Relaxed structures: Fm-3m NbN(100) on Fm-3m Au(100)

4 cells of NbN(100) on 5 of Au(100), with [01-1] along [01-3]; the film is strained by +4.4% and +4.4% in the plane and −1.4% along its normal. The learned potential PET-MAD placed the film on the substrate, for up to three pairs of terminations. DFT then relaxed up to 6 Å on each side of the interface, with the rest of the substrate held and the rest of the film rigid, and the same atoms of each slab alone.

The interface (30 Au, 24 N and 24 Nb atoms), relaxed in r2SCAN+rVV10:
78
Lattice="2.9074 5.8147 0 -5.8147 2.9074 0 0 0 38.4" pbc="T T F"
Au -1.451 1.448 7.325
Au -4.358 4.355 7.325
Au -1.451 4.355 7.325
Au 1.456 4.355 7.325
Au -1.451 7.262 7.325
Au -2.906 2.9 9.362
Au 0.001 2.9 9.362
Au -2.906 5.807 9.362
Au 0.001 5.807 9.362
Au -2.906 8.715 9.362
Au -1.447 1.457 11.43
Au -4.354 4.364 11.43
Au -1.447 4.364 11.43
Au 1.46 4.364 11.43
Au -1.447 7.271 11.43
Au -0.007 0.006 13.479
Au -2.9 2.912 13.481
Au 0.02 2.911 13.479
Au -2.903 5.816 13.485
Au 0.01 5.824 13.485
Au -1.445 1.442 15.54
Au -4.356 4.384 15.539
Au -1.44 4.354 15.505
Au -1.453 7.287 15.505
Au 1.46 4.367 15.56
Au -5.729 2.949 17.643
Au -2.902 2.914 17.583
Au -0.074 2.878 17.641
Au 0 5.784 17.57
Au -2.893 5.859 17.567
Nb -1.667 1.886 20.048
Nb -4.131 3.932 20.048
N 0.862 2.913 20.14
N 2.057 5.807 20.142
N -2.117 4.33 20.179
Nb -0.109 4.755 20.176
Nb -2.784 6.875 20.176
N -0.777 7.304 20.182
N -1.499 2.065 22.177
N -4.303 3.749 22.174
Nb 0.548 2.916 22.289
Nb -2.053 4.234 22.328
N 0.016 5.171 22.252
Nb 2.374 5.806 22.29
N -2.912 6.458 22.252
Nb -0.842 7.39 22.332
Nb -1.363 2.391 24.421
N 0.865 2.866 24.427
Nb -4.427 3.429 24.417
Nb -0.102 4.907 24.383
N 2.062 5.86 24.429
Nb -2.784 6.727 24.386
N -2.318 4.45 24.45
N -0.568 7.184 24.453
N -1.453 2.172 26.555
Nb 0.727 2.899 26.555
N -4.361 3.626 26.555
Nb -2.18 4.353 26.555
N 0 5.08 26.555
Nb 2.181 5.807 26.555
N -2.907 6.534 26.555
Nb -0.726 7.26 26.555
N 0.741 2.922 28.695
N -2.166 4.376 28.695
N 2.195 5.83 28.695
N -0.712 7.284 28.695
Nb -1.439 2.196 28.828
Nb -4.346 3.65 28.828
Nb 0.015 5.103 28.828
Nb -2.892 6.557 28.828
Nb 0.726 2.909 30.739
Nb -2.181 4.362 30.739
Nb 2.18 5.816 30.739
Nb -0.727 7.27 30.739
N -1.449 2.181 30.994
N -4.356 3.635 30.994
N 0.005 5.089 30.994
N -2.903 6.542 30.994

The strained slab of Fm-3m NbN(100) alone (24 N and 24 Nb atoms), relaxed in r2SCAN+rVV10:
48
Lattice="2.9074 5.8147 0 -5.8147 2.9074 0 0 0 24" pbc="T T F"
N 0.714 2.972 6.479
N -2.24 4.333 6.489
N 2.46 5.62 6.489
N -0.396 7.164 6.482
Nb -1.332 2.434 6.747
Nb -4.215 3.243 6.746
Nb 0.399 5.2 6.748
Nb -3.043 6.293 6.746
N -1.175 2.038 8.749
Nb 0.895 2.991 8.749
N -4.371 3.646 8.747
N -0.01 5.097 8.749
N -2.627 6.401 8.746
Nb -0.5 7.325 8.748
Nb -2.142 4.173 8.753
Nb 2.282 5.598 8.755
Nb -1.533 2.212 10.909
N 0.809 2.71 10.902
Nb -4.014 3.498 10.908
N -1.961 4.434 10.9
Nb 0.343 4.911 10.908
N 2.38 5.897 10.901
Nb -2.955 6.6 10.905
N -0.667 7.081 10.902
N -1.33 2.096 13.04
Nb 0.85 2.823 13.04
N -4.238 3.55 13.04
Nb -2.057 4.276 13.04
N 0.123 5.003 13.04
Nb 2.304 5.73 13.04
N -2.784 6.457 13.04
Nb -0.603 7.184 13.04
N 0.864 2.846 15.18
N -2.043 4.3 15.18
N 2.318 5.753 15.18
N -0.589 7.207 15.18
Nb -1.315 2.119 15.313
Nb -4.223 3.573 15.313
Nb 0.138 5.027 15.313
Nb -2.769 6.481 15.313
Nb 0.85 2.832 17.224
Nb -2.058 4.286 17.224
Nb 2.303 5.739 17.224
Nb -0.604 7.193 17.224
N -1.326 2.105 17.479
N -4.233 3.558 17.479
N 0.128 5.012 17.479
N -2.78 6.466 17.479
